Relaxed surfaces of Ta6CN2 (P-31m)

Miller indices refer to the conventional cell with roughly a = 5.4 Å, c = 4.9 Å. A slab's termination, or an adsorbate's site, needn't be the most stable one. Unless it was free, the lattice is the bulk crystal's, which may come from another functional.

A (0001) slab (6 C, 12 N and 36 Ta atoms), relaxed in r2SCAN:
54
Lattice="5.3183 0 0 0 9.2116 0 0 0 29.7106" pbc="T T F"
N 5.204 3.039 7.77
N 5.204 6.173 7.77
Ta 0.788 4.606 8.615
Ta 0.863 1.55 8.665
Ta 0.863 7.661 8.665
Ta 3.507 2.936 8.8
Ta 3.507 6.275 8.8
Ta 3.45 0 8.853
C -0.001 0 9.944
C 2.649 4.606 9.879
Ta 1.779 0 11.124
Ta 1.762 3.074 11.128
Ta 4.423 4.606 11.132
Ta 1.762 6.138 11.128
Ta 4.438 1.537 11.164
Ta 4.438 7.675 11.164
N 2.652 1.538 12.383
N 5.315 3.079 12.382
N 5.315 6.133 12.382
N 2.652 7.674 12.383
Ta 3.53 0 13.641
Ta 0.889 1.54 13.632
Ta 3.544 3.063 13.633
Ta 0.872 4.606 13.633
Ta 3.544 6.148 13.633
Ta 0.889 7.671 13.632
C 0.001 0 14.856
C 2.659 4.606 14.854
Ta 1.787 0 16.077
Ta 4.433 1.542 16.078
Ta 1.77 3.065 16.079
Ta 4.447 4.606 16.069
Ta 1.77 6.146 16.079
Ta 4.433 7.669 16.078
N 2.663 1.527 17.328
N 0.007 3.068 17.328
N 0.007 6.144 17.328
N 2.663 7.684 17.328
Ta 3.539 3.069 18.547
Ta 3.539 6.143 18.547
Ta 3.555 0 18.579
Ta 0.897 1.532 18.582
Ta 0.88 4.606 18.586
Ta 0.897 7.68 18.582
C 0.01 0 19.832
C 2.66 4.606 19.766
Ta 4.471 1.67 20.91
Ta 4.527 4.606 20.858
Ta 4.471 7.542 20.91
Ta 1.796 3.056 21.045
Ta 1.796 6.156 21.045
Ta 1.872 0 21.096
N 2.774 1.567 21.941
N 2.774 7.645 21.941

A (0001) slab (3 C, 6 N and 18 Ta atoms), relaxed in r2SCAN with the first 9 atoms held:
27
Lattice="5.3183 0 0 -2.6592 4.6058 0 0 0 28.4651" pbc="T T F"
Ta 3.538 0 12.387
Ta 0.89 1.541 12.387
Ta -1.769 3.064 12.387
C 0 0 13.61
Ta 1.78 0 14.833
Ta -0.89 1.541 14.833
Ta 1.769 3.064 14.833
N 2.659 1.535 16.078
N 0 3.071 16.078
Ta 3.481 0 7.515
Ta 0.919 1.591 7.515
Ta -1.741 3.015 7.515
C 0 0 8.637
Ta 1.764 0 9.905
Ta -0.882 1.527 9.905
Ta 1.777 3.078 9.905
N 2.659 1.535 11.13
N 0 3.071 11.13
Ta 3.54 0 17.328
Ta 0.889 1.54 17.328
Ta -1.77 3.065 17.328
C 0 0 18.517
Ta 1.832 0 19.753
Ta -0.916 1.587 19.753
Ta 1.743 3.019 19.753
N 2.659 1.535 20.672
N 0 3.071 20.672

A (10-11) slab (4 C, 8 N and 24 Ta atoms), relaxed in r2SCAN with the first 15 atoms held:
36
Lattice="5.3183 0 0 2.6592 6.7517 0 0 0 27.7988" pbc="T T F"
Ta 1.769 0.311 11.373
Ta 6.198 3.184 11.945
N 5.318 1.226 12.218
Ta 7.088 6.023 12.486
C 2.659 4.078 12.779
Ta 3.549 2.132 13.072
N 2.659 0.178 13.34
Ta 4.439 4.972 13.613
Ta 0.89 1.093 14.185
Ta 1.769 3.921 14.74
Ta 3.538 0.042 15.313
N 5.318 4.835 15.585
Ta 4.428 2.882 15.854
C 5.318 0.936 16.147
Ta 3.549 5.742 16.44
Ta 3.894 0.804 7.662
Ta 4.328 3.434 8.177
Ta 3.487 6.238 8.705
N 2.618 4.351 8.792
Ta 1.803 2.417 9.145
C 2.634 0.478 9.328
Ta 6.203 5.28 9.618
N 5.32 3.319 9.986
Ta 4.425 1.363 10.28
Ta 3.551 4.204 10.86
N 2.69 3.789 16.71
Ta 1.773 1.839 16.942
Ta 6.242 4.654 17.518
Ta 4.455 0.88 18.16
Ta 3.566 3.634 18.695
N 2.69 1.694 18.981
Ta 4.549 6.461 19.09
Ta 6.232 2.495 19.627
C 5.322 4.468 19.639
Ta 7.18 5.465 19.977
N 0.258 0.526 20.066

A (11-21) slab (10 C, 20 N and 60 Ta atoms), relaxed in r2SCAN:
90
Lattice="7.2565 0 0 -2.8197 14.2365 0 0 0 26.6057" pbc="T T F"
C 7.239 0.022 7.648
N -1.171 10.853 8.424
N 0.75 13.24 8.421
N 0.254 3.833 8.462
N 2.213 6.171 8.468
Ta -1.419 13.025 8.459
Ta 5.423 3.724 8.622
Ta 0.051 5.994 8.636
Ta 1.956 8.252 8.596
Ta 3.989 10.715 8.622
Ta 3.269 1.078 8.659
Ta 0.442 1.68 8.768
Ta 2.898 13.458 8.758
Ta 2.342 4.075 8.891
Ta 4.338 6.347 8.862
Ta -0.924 8.739 8.86
Ta 0.908 11.148 8.887
C 3.862 2.801 9.74
C 2.437 9.915 9.797
Ta 5.376 1.542 10.718
Ta 0.102 3.921 10.786
Ta 2.043 6.263 10.802
Ta 3.958 8.668 10.788
Ta -1.303 10.999 10.763
Ta 0.63 13.362 10.753
N 0.262 1.743 10.914
N 2.785 13.636 10.906
N 4.204 6.521 10.959
N -1.138 8.843 10.955
Ta 2.393 2.003 11.142
Ta -2.336 13.835 11.125
Ta 4.367 4.368 11.165
Ta -0.927 6.727 11.2
Ta 1.003 9.099 11.173
Ta 2.943 11.5 11.156
C -0.868 12.623 12.117
C 0.551 5.515 12.175
Ta 0.06 1.948 13.077
Ta 2.03 4.296 13.144
Ta 3.962 6.671 13.127
Ta -1.335 9.052 13.119
Ta 0.61 11.415 13.107
Ta 2.544 13.798 13.072
N 2.206 2.148 13.297
N 4.18 4.527 13.309
N 0.813 9.262 13.309
N 2.753 11.65 13.297
Ta 2.424 0.004 13.479
Ta 4.355 2.379 13.461
Ta -0.931 4.728 13.529
Ta 1.022 7.114 13.533
Ta 2.956 9.497 13.499
Ta 4.901 11.86 13.487
C 5.835 1.16 14.431
C 4.434 8.289 14.489
Ta 2.019 2.307 15.441
Ta 2.563 11.813 15.433
Ta -2.764 14.185 15.405
Ta 3.993 4.673 15.464
Ta -1.354 7.077 15.481
Ta 0.623 9.412 15.45
N 2.181 0.154 15.647
N 6.124 4.932 15.692
N 0.781 7.276 15.7
N 4.705 12.069 15.651
Ta 4.343 0.413 15.803
Ta 6.283 2.754 15.82
Ta 4.869 9.913 15.843
Ta -0.392 12.244 15.817
Ta 1.009 5.134 15.887
Ta 2.936 7.55 15.853
C 1.129 10.997 16.809
C 2.524 3.874 16.866
Ta 2.048 0.328 17.744
Ta 4.044 2.6 17.714
Ta 2.659 9.764 17.719
Ta 4.49 12.173 17.746
Ta 5.944 4.995 17.838
Ta 0.668 7.454 17.847
Ta 3.117 5.598 17.947
Ta 6.335 0.681 17.97
Ta 0.963 2.951 17.984
Ta -0.423 10.197 17.984
Ta 1.61 12.66 18.01
N 4.173 0.504 18.137
N 6.132 2.842 18.144
Ta 4.985 7.887 18.147
N 2.816 7.672 18.185
N 4.737 10.059 18.181
C -0.853 6.654 18.958

A (10-10) slab (3 C, 6 N and 18 Ta atoms), relaxed in r2SCAN:
27
Lattice="4.9369 0 0 0 5.3183 0 0 0 27.1943" pbc="T T F"
N 2.468 0 7.462
Ta 3.544 1.671 7.603
Ta 1.393 3.647 7.603
C 0 2.659 8.888
Ta 1.222 0.884 8.978
Ta 3.715 4.435 8.978
N 2.468 0 10.543
Ta 3.713 1.782 10.508
Ta 1.224 3.537 10.508
Ta 1.227 0.886 12.062
N 2.468 2.659 12.055
Ta 3.71 4.432 12.062
C 0 0 13.597
Ta 3.708 1.783 13.597
Ta 1.229 3.535 13.597
Ta 1.227 0.886 15.132
N 2.468 2.659 15.139
Ta 3.71 4.432 15.132
N 2.468 0 16.651
Ta 3.713 1.782 16.686
Ta 1.224 3.537 16.686
Ta 1.222 0.884 18.216
Ta 3.715 4.435 18.216
C 0 2.659 18.306
Ta 3.544 1.671 19.591
Ta 1.393 3.647 19.591
N 2.468 0 19.732

A (21-31) slab (7 C, 14 N and 42 Ta atoms), relaxed in r2SCAN with the first 23 atoms held:
63
Lattice="7.2565 0 0 2.4879 10.1507 0 0 0 26.256" pbc="T T F"
N 5.577 0.219 11.007
Ta 0.465 0.481 11.134
Ta 3.964 7.795 11.419
Ta 8.268 8.326 11.69
Ta 2.023 5.49 11.975
N 4.167 5.752 12.102
Ta 6.311 6.008 12.239
C 4.437 9.673 12.375
Ta 7.331 3.187 12.511
N 2.218 3.443 12.649
Ta 4.362 3.705 12.775
Ta 5.374 0.869 13.061
Ta 2.421 1.4 13.331
Ta 5.921 8.714 13.617
N 8.065 8.976 13.743
Ta 2.953 9.233 13.881
C 5.847 2.747 14.017
Ta 3.972 6.411 14.153
N 6.116 6.668 14.291
Ta 8.26 6.93 14.417
Ta 2.016 4.093 14.703
Ta 6.319 4.624 14.973
Ta 7.331 1.788 15.259
N 7.468 3.804 7.643
C 9.681 10.091 7.642
Ta 5.465 3.56 7.779
Ta 2.186 4.14 8.008
Ta 3.269 1.36 8.348
Ta 7.677 1.821 8.445
N 6.05 9.44 8.635
Ta 3.917 9.25 8.738
Ta 8.166 9.731 8.929
C 3.836 3.293 9.07
N 4.14 7.206 9.279
Ta 2.048 6.929 9.358
Ta 6.218 7.521 9.594
Ta 7.302 4.571 9.734
Ta 4.352 5.175 9.973
Ta 5.342 2.269 10.32
N 7.501 2.514 10.474
Ta 2.391 2.826 10.602
C 7.753 6.454 10.695
Ta 5.937 10.073 10.889
N 2.201 2.049 15.412
Ta 4.352 2.332 15.509
C 2.528 5.968 15.709
Ta 7.891 9.592 15.788
N 2.793 9.912 15.921
Ta 4.958 10.13 16.063
Ta 5.935 7.231 16.43
Ta 2.979 7.843 16.668
Ta 4.049 4.895 16.816
N 6.146 5.208 17.124
Ta 8.239 5.477 17.08
C 6.464 9.13 17.333
Ta 2.082 2.706 17.42
Ta 6.385 3.159 17.549
N 4.224 2.979 17.756
Ta 7.354 0.443 17.905
Ta 4.5 0.927 18.089
Ta 8.11 8.307 18.408
Ta 4.82 8.944 18.627
N 2.827 8.664 18.767

A (20-21) slab (5 C, 10 N and 30 Ta atoms), relaxed in r2SCAN:
45
Lattice="5.3183 0 0 2.6592 10.8951 0 0 0 25.0078" pbc="T T F"
Ta 4.356 10.815 7.707
N 5.292 0.867 8.002
Ta 3.604 7.905 8.056
C 5.374 8.989 8.196
Ta 4.307 4.955 8.345
Ta 3.714 2.025 8.552
N 2.613 6.092 8.567
Ta 7.099 10.028 8.854
Ta 6.229 7.221 9.171
Ta 1.822 4.37 9.572
Ta 0.895 1.416 9.895
N 5.337 5.431 10.074
C 2.646 2.541 10.344
Ta 4.415 9.431 10.262
Ta 3.57 6.539 10.625
N 2.636 10.534 10.79
Ta 4.438 3.629 10.923
Ta 3.525 0.78 11.281
Ta 7.064 8.759 11.629
Ta 6.214 5.885 11.973
N 5.317 9.901 12.176
Ta 1.782 2.976 12.316
C 2.659 7.001 12.504
Ta 0.878 0.131 12.691
N 5.32 4.101 12.831
Ta 4.423 8.117 13.035
Ta 3.572 5.243 13.379
Ta 4.452 2.327 13.727
Ta 6.199 10.373 14.084
N 2.683 3.468 14.218
Ta 7.066 7.463 14.383
C 5.332 0.566 14.664
Ta 6.221 4.572 14.746
N 5.3 8.571 14.934
Ta 1.764 1.691 15.113
Ta 3.497 9.632 15.436
Ta 4.407 6.781 15.837
Ta 3.538 3.974 16.154
N 2.705 7.91 16.441
Ta 4.263 1.082 16.456
Ta 6.33 9.047 16.662
C 5.263 5.013 16.812
N 2.686 2.24 17.006
Ta 1.714 6.097 16.952
Ta 0.963 3.187 17.301

A (2-1-12) slab (6 C, 12 N and 36 Ta atoms), relaxed in r2SCAN:
54
Lattice="7.2565 0 0 0 9.2116 0 0 0 24.5416" pbc="T T F"
C 5.415 4.606 7.532
Ta 4.047 0 7.609
Ta 3.797 3.05 7.648
Ta 3.797 6.162 7.648
N 1.761 3.052 7.808
N 1.761 6.159 7.808
Ta 6.655 0 8.134
Ta 6.911 3.115 8.114
Ta 6.911 6.097 8.114
Ta 1.856 1.496 9.216
Ta 1.844 4.606 9.24
Ta 1.856 7.715 9.216
C 3.375 0 9.594
N 6.978 1.528 9.555
N 6.978 7.683 9.555
Ta 4.876 4.606 9.838
Ta 4.836 1.552 9.874
Ta 4.836 7.659 9.874
Ta 7.171 0 11.086
Ta 7.197 3.05 11.069
Ta 7.197 6.162 11.069
C 1.416 4.606 11.345
N 5.048 3.082 11.376
N 5.048 6.13 11.376
Ta 2.896 3.062 11.635
Ta 2.896 6.15 11.635
Ta 2.86 0 11.657
Ta 5.231 1.544 12.907
Ta 5.267 4.606 12.885
Ta 5.231 7.667 12.907
C 6.711 0 13.197
N 3.08 1.524 13.166
N 3.08 7.687 13.166
Ta 0.93 1.556 13.472
Ta 0.956 4.606 13.455
Ta 0.93 7.655 13.472
Ta 3.251 0 14.703
Ta 3.291 3.053 14.667
Ta 3.291 6.158 14.667
C 4.752 4.606 14.948
N 1.149 3.078 14.987
N 1.149 6.134 14.987
Ta 6.283 0 15.301
Ta 6.271 3.109 15.326
Ta 6.271 6.102 15.326
Ta 1.216 1.491 16.428
Ta 1.472 4.606 16.407
Ta 1.216 7.721 16.428
N 6.367 1.553 16.734
N 6.367 7.658 16.734
Ta 4.331 1.556 16.893
Ta 4.08 4.606 16.932
Ta 4.331 7.656 16.893
C 2.712 0 17.01

A (11-22) slab (6 C, 12 N and 36 Ta atoms), relaxed in r2SCAN with the first 24 atoms held:
54
Lattice="7.2565 0 0 0 9.2116 0 0 0 25.4473" pbc="T T F"
Ta 1.597 0 10.754
Ta 1.59 3.064 10.761
Ta 1.59 6.147 10.761
C 6.717 0 11.068
N 3.089 1.535 11.068
N 3.089 7.676 11.068
Ta 4.581 0 11.383
Ta 4.589 3.064 11.376
Ta 4.589 6.147 11.376
Ta 6.897 1.541 12.57
Ta 6.905 4.606 12.563
Ta 6.897 7.67 12.57
N 1.14 3.071 12.877
C 4.769 4.606 12.877
N 1.14 6.141 12.877
Ta 2.64 1.541 13.185
Ta 2.632 4.606 13.192
Ta 2.64 7.67 13.185
Ta 4.956 0 14.372
Ta 4.948 3.064 14.379
Ta 4.948 6.147 14.379
C 2.82 0 14.686
N 6.448 1.535 14.686
N 6.448 7.676 14.686
C 3.248 0 7.647
N 0.095 1.619 7.581
N 0.095 7.593 7.581
Ta 1.177 0 7.832
Ta 1.318 3.1 7.923
Ta 1.318 6.111 7.923
Ta 3.579 1.554 8.948
Ta 3.579 7.657 8.948
Ta 3.608 4.606 9.08
N 5.085 3.089 9.18
N 5.085 6.122 9.18
C 1.492 4.606 9.36
Ta 6.553 1.556 9.501
Ta 6.553 7.656 9.501
Ta 6.527 4.606 9.576
Ta 0.712 0 15.012
Ta 0.656 3.101 14.969
Ta 0.656 6.111 14.969
Ta 3.023 1.565 16.196
Ta 3.021 4.606 16.184
Ta 3.023 7.647 16.196
N 4.466 3.068 16.62
C 0.839 4.606 16.609
N 4.466 6.143 16.62
Ta 5.99 1.58 16.735
Ta 5.939 4.606 16.686
Ta 5.99 7.632 16.735
Ta 0.965 2.761 17.655
Ta 0.965 6.451 17.655
Ta 1.034 0 17.805

A (2-1-11) slab (10 C, 20 N and 60 Ta atoms), relaxed in r2SCAN:
90
Lattice="7.2565 0 0 -2.8197 14.2365 0 0 0 26.6057" pbc="T T F"
N 4.174 10.528 7.65
N 2.186 8.084 7.65
C 1.972 4.323 8.399
C 0.589 11.459 8.352
Ta 0.832 9.282 8.489
Ta 2.756 11.699 8.454
Ta 2.208 2.196 8.553
Ta 4.119 4.459 8.563
Ta -1.244 6.929 8.604
Ta 3.764 8.83 8.618
Ta -2.664 14.155 8.563
Ta 5.093 1.755 8.835
Ta 1.792 6.462 8.794
Ta -1.566 11.255 8.764
Ta -0.125 4.08 8.908
Ta 0.364 13.573 8.874
N 1.71 0.573 9.816
N 5.616 5.308 9.821
N 0.299 7.681 9.786
N 4.214 12.469 9.78
Ta 4.065 6.578 10.746
Ta -1.237 8.977 10.736
Ta 0.727 11.351 10.736
Ta 0.185 1.833 10.787
Ta 2.145 4.181 10.761
Ta 2.666 13.704 10.777
C 3.887 8.731 10.877
C 5.295 1.606 10.952
Ta 1.779 8.495 11.134
Ta 3.719 10.853 11.128
Ta 3.165 1.345 11.196
Ta 5.14 3.739 11.199
Ta -0.171 6.113 11.171
Ta -1.602 13.224 11.165
N 3.632 4.962 12.141
N 0.277 9.723 12.109
N 2.217 12.081 12.121
N 1.68 2.587 12.155
Ta 5.479 1.454 13.122
Ta 0.189 3.815 13.12
Ta 2.137 6.182 13.093
Ta 4.083 8.565 13.086
Ta -1.218 10.943 13.076
Ta 0.725 13.309 13.112
C 0 5.96 13.303
C -1.41 13.078 13.303
Ta 1.218 0.977 13.529
Ta 3.173 3.356 13.52
Ta 5.12 5.739 13.513
Ta -0.189 8.106 13.486
Ta 1.777 10.466 13.484
Ta 3.712 12.848 13.493
N -0.277 2.198 14.497
N 3.624 6.959 14.464
N -1.68 9.334 14.451
N 2.22 14.076 14.485
Ta 0.171 5.808 15.435
Ta 2.116 8.182 15.407
Ta 4.091 10.576 15.41
Ta -1.218 12.933 15.441
Ta 3.538 1.068 15.477
Ta 5.477 3.425 15.472
C 3.369 3.189 15.729
C 1.962 10.314 15.654
Ta 5.112 7.739 15.845
Ta -0.185 10.087 15.819
Ta 1.771 12.453 15.829
Ta 6.529 0.569 15.87
Ta 1.237 2.943 15.87
Ta 3.192 5.342 15.859
N -0.299 4.239 16.82
N 1.64 6.613 16.785
N -1.71 11.348 16.79
N 0.222 13.688 16.826
Ta 0.125 7.84 17.698
Ta 4.073 12.584 17.732
Ta 1.566 0.665 17.841
Ta 5.464 5.459 17.812
Ta 2.163 10.165 17.771
Ta 3.492 3.091 17.988
Ta 1.244 4.992 18.002
Ta 3.138 7.462 18.043
Ta -0.156 12.002 18.043
Ta 6.424 2.638 18.117
Ta 5.049 9.725 18.053
Ta 4.5 0.221 18.152
C 5.285 7.597 18.207
C 6.668 0.461 18.254
N 3.082 1.392 18.956
N 5.071 3.836 18.955

A (10-11) slab (8 C, 16 N and 48 Ta atoms), relaxed in r2SCAN:
72
Lattice="7.2565 0 0 -3.3587 9.8967 0 0 0 28.9258" pbc="T T F"
Ta 1.335 1.132 7.711
Ta 0.215 9.645 8.21
N 5.101 0.982 8.803
N -0.138 5.936 8.827
Ta 3.208 9.324 8.767
Ta 1.16 4.375 8.885
Ta 3.559 2.432 9.246
C 3.47 7.233 9.221
Ta -1.637 7.341 9.184
C 1.431 2.317 9.413
Ta 1.314 7.218 9.679
Ta -0.74 2.243 9.761
N 5.028 3.752 9.926
N -0.249 8.697 9.998
Ta 3.566 5.301 10.199
Ta 1.612 0.353 10.331
Ta -0.795 5.075 10.749
Ta 4.548 0.139 10.873
Ta 1.639 3.161 11.404
Ta 3.567 8.173 11.363
Ta 4.557 2.975 11.975
Ta -0.705 7.904 11.951
N 3.095 4.541 12.204
N -2.215 9.447 12.251
Ta 1.603 6.056 12.439
Ta -0.36 1.108 12.498
C -0.534 5.916 12.747
C 4.769 1 12.81
Ta 2.632 0.875 13.112
Ta 4.587 5.814 13.069
N 3.083 7.342 13.327
N 1.13 2.41 13.372
Ta -0.359 3.946 13.593
Ta 1.599 8.89 13.604
Ta 2.628 3.748 14.203
Ta -2.67 8.653 14.174
Ta -0.347 6.786 14.723
Ta 4.95 1.881 14.752
Ta 0.682 1.644 15.322
Ta 2.64 6.587 15.333
N -0.802 3.191 15.599
N 1.15 8.124 15.553
Ta -0.351 9.659 15.813
Ta 4.95 4.72 15.857
C -2.488 9.534 16.116
C 2.815 4.617 16.179
Ta 2.64 9.426 16.428
Ta 0.678 4.478 16.487
N 4.496 1.086 16.675
N -0.814 5.993 16.722
Ta 2.986 2.63 16.974
Ta -2.276 7.558 16.951
Ta 0.642 7.372 17.521
Ta 5.97 2.36 17.563
Ta 1.091 0.498 18.053
Ta 3.076 5.459 18.177
Ta 4.027 0.284 18.595
Ta -1.285 5.232 18.727
N 2.529 1.836 18.928
N 4.509 6.782 19
Ta 0.966 3.315 19.247
Ta 3.021 8.29 19.164
C 0.849 8.217 19.513
Ta 3.918 3.193 19.741
C 6.067 3.301 19.705
Ta -1.279 8.102 19.68
Ta 1.121 6.159 20.041
N 2.419 4.598 20.099
N -2.82 9.551 20.122
Ta 6.329 1.21 20.158
Ta 2.066 0.889 20.716
Ta 0.946 9.401 21.215
